Relaxed structures from a DFT study of N on O's site in amorphous Ga-Zn oxide (Ga:Zn = 2:1)

They can include metastable forms and reference structures, such as a clean host or a free molecule. Learned potentials proposed many of the starting structures, and made any amorphous part.

A periodic cell (Ga48NO95Zn24, charge -1), relaxed in HSE06:
168
Lattice="12.7882 0 0 0 12.7882 0 0 0 12.7882" pbc="T T T"
O 8.51 10.552 0.119
O 12.466 1.537 0.154
Ga 5.652 3.438 0.185
O 8.893 6.239 0.16
Ga 2.348 7.663 0.173
O 5.976 5.303 0.341
Zn 5.137 9.093 0.526
O 7.039 2.305 0.59
O 1.019 6.42 0.6
Zn 7.149 6.952 0.624
O 11.167 11.905 0.621
O 3.726 0.707 0.792
Ga 0.039 12.703 0.945
Ga 11.891 3.114 1.139
O 4.075 7.489 1.111
Zn 2.026 4.701 1.252
O 1.585 9.027 1.257
O 10.957 9.061 1.292
Ga 4.315 11.825 1.345
O 7.984 0.035 1.394
O 5.782 10.71 1.538
Zn 9.954 0.268 1.602
Zn 12.611 8.126 1.612
Ga 7.562 11.021 1.608
Ga 9.589 5.79 1.765
O 10.461 2.075 1.931
O 4.929 3.3 1.914
O 0.766 3.443 1.91
O 10.86 4.517 1.945
Ga 7.009 1.378 2.211
Ga 3.977 1.777 2.296
O 8.25 4.676 2.443
O 7.487 7.805 2.353
Zn 6.354 4.553 2.536
Zn 9.35 8.766 2.468
O 5.408 0.598 2.714
O 2.631 5.677 2.809
Zn 2.516 9.542 2.849
O 3.219 11.463 2.776
O 0.401 12.632 2.763
Ga 9.484 3.325 2.861
Ga 4.033 6.844 2.863
O 9.992 7.023 3.061
O 8.392 10.338 3.092
O 5.522 5.988 3.425
O 0.154 7.357 3.433
O 7.929 2.288 3.5
O 10.238 12.41 3.459
O 2.729 1.959 3.601
O 3.879 8.507 3.639
Zn 0.88 2.997 3.76
Ga 1.832 12.042 3.834
Ga 6.901 7.148 3.937
Ga 11.861 0.05 4.088
Ga 1.37 6.099 4.07
O 1.294 10.288 4.124
Ga 11.316 7.334 4.268
Ga 8.909 11.534 4.384
Zn 5.536 12.445 4.409
O 12.276 1.79 4.479
O 7.481 12.701 4.58
O 9.843 3.609 4.728
O 10.986 9.117 4.673
O 0.433 4.677 4.759
O 7.749 6.002 5.133
Ga 12.633 9.93 5.121
Ga 8.168 1.504 5.186
Ga 4.582 9.037 5.242
O 5.156 10.8 5.247
Ga 3.091 1.655 5.417
O 2.564 6.602 5.365
O 6.043 7.935 5.386
O 1.948 0.152 5.463
Ga 9.329 5.232 5.484
O 12.278 11.734 5.528
O 4.85 1.153 5.584
Ga 11.022 2.417 5.616
O 10.979 6.109 5.593
O 9.798 1.076 5.949
O 9.34 11.098 6.078
O 2.572 3.123 6.319
Zn 3.08 4.978 6.266
Ga 12.395 5.067 6.438
O 0.159 8.694 6.436
Zn 10.137 9.377 6.453
O 7.383 2.422 6.629
Zn 6.305 6.279 6.552
O 3.474 9.031 6.739
Zn 1.925 7.608 6.904
O 11.768 3.359 6.954
Ga 5.564 11.119 7.017
Ga 0.776 12.664 7.008
Ga 5.867 1.395 7.105
O 4.832 5.153 7.15
Ga 10.326 12.288 7.215
O 9.056 4.955 7.309
O 1.219 5.487 7.391
O 11.903 0.651 7.471
O 9.298 7.96 7.452
O 6.597 12.557 7.497
O 3.899 11.672 7.739
O 1.102 11.038 7.843
O 11.063 10.57 7.909
Ga 8.398 3.364 7.964
N 6.274 9.76 7.999
Ga 2.763 10.207 8.034
O 1.925 0.969 8.136
Ga 12.704 9.522 8.09
Zn 2.03 2.925 8.193
O 11.612 5.81 8.197
Ga 7.71 8.638 8.171
Ga 9.907 6.386 8.29
O 6.762 7.023 8.348
Zn 4.99 8.385 8.339
O 4.756 1.755 8.514
Ga 11.713 2.21 8.573
O 1.536 8.652 8.642
Ga 3.539 0.364 8.775
O 9.787 2.422 8.768
O 3.615 7.108 8.771
O 9.289 12.371 8.779
Ga 4.327 5.419 8.893
Ga 0.385 5.247 9.021
Zn 7.333 11.562 9.119
O 7.186 3.747 9.227
O 0.287 3.398 9.31
O 11.57 8.622 9.324
O 3.066 4.136 9.386
O 8.472 9.774 9.549
Ga 10.319 9.997 9.611
Zn 7.198 5.639 9.705
O 3.66 9.74 9.72
Ga 9.08 1.064 9.838
Zn 6.028 2.349 9.938
O 9.093 6.255 9.954
Ga 2.665 8.116 10.062
O 11.981 1.272 10.202
O 7.271 0.908 10.294
O 5.369 5.513 10.425
O 0.875 6.18 10.474
O 3.725 12.542 10.499
Zn 12.606 8.022 10.739
Ga 4.572 10.925 10.844
O 6.399 10.903 10.866
Ga 3.238 3.513 11.097
O 11.029 10.84 11.07
Ga 0.156 2.414 11.249
O 1.987 2.219 11.319
Ga 7.705 9.593 11.442
Zn 11.204 12.743 11.425
O 4.902 2.782 11.461
Ga 9.744 6.974 11.522
O 3.528 7.386 11.538
O 1.441 8.743 11.457
O 9.58 0.965 11.591
O 9.476 8.758 11.567
O 11.509 6.911 11.942
Zn 2.653 0.527 11.955
Ga 0.023 5.649 12.04
Ga 4.609 6.007 12.051
Zn 7.785 0.931 12.22
O 12.282 3.934 12.157
O 6.534 8.34 12.192
O 3.249 4.727 12.489
Zn 1.821 10.324 12.497
O 3.867 10.595 12.603
O 1.268 12.079 12.568
Ga 10.386 10.16 12.71
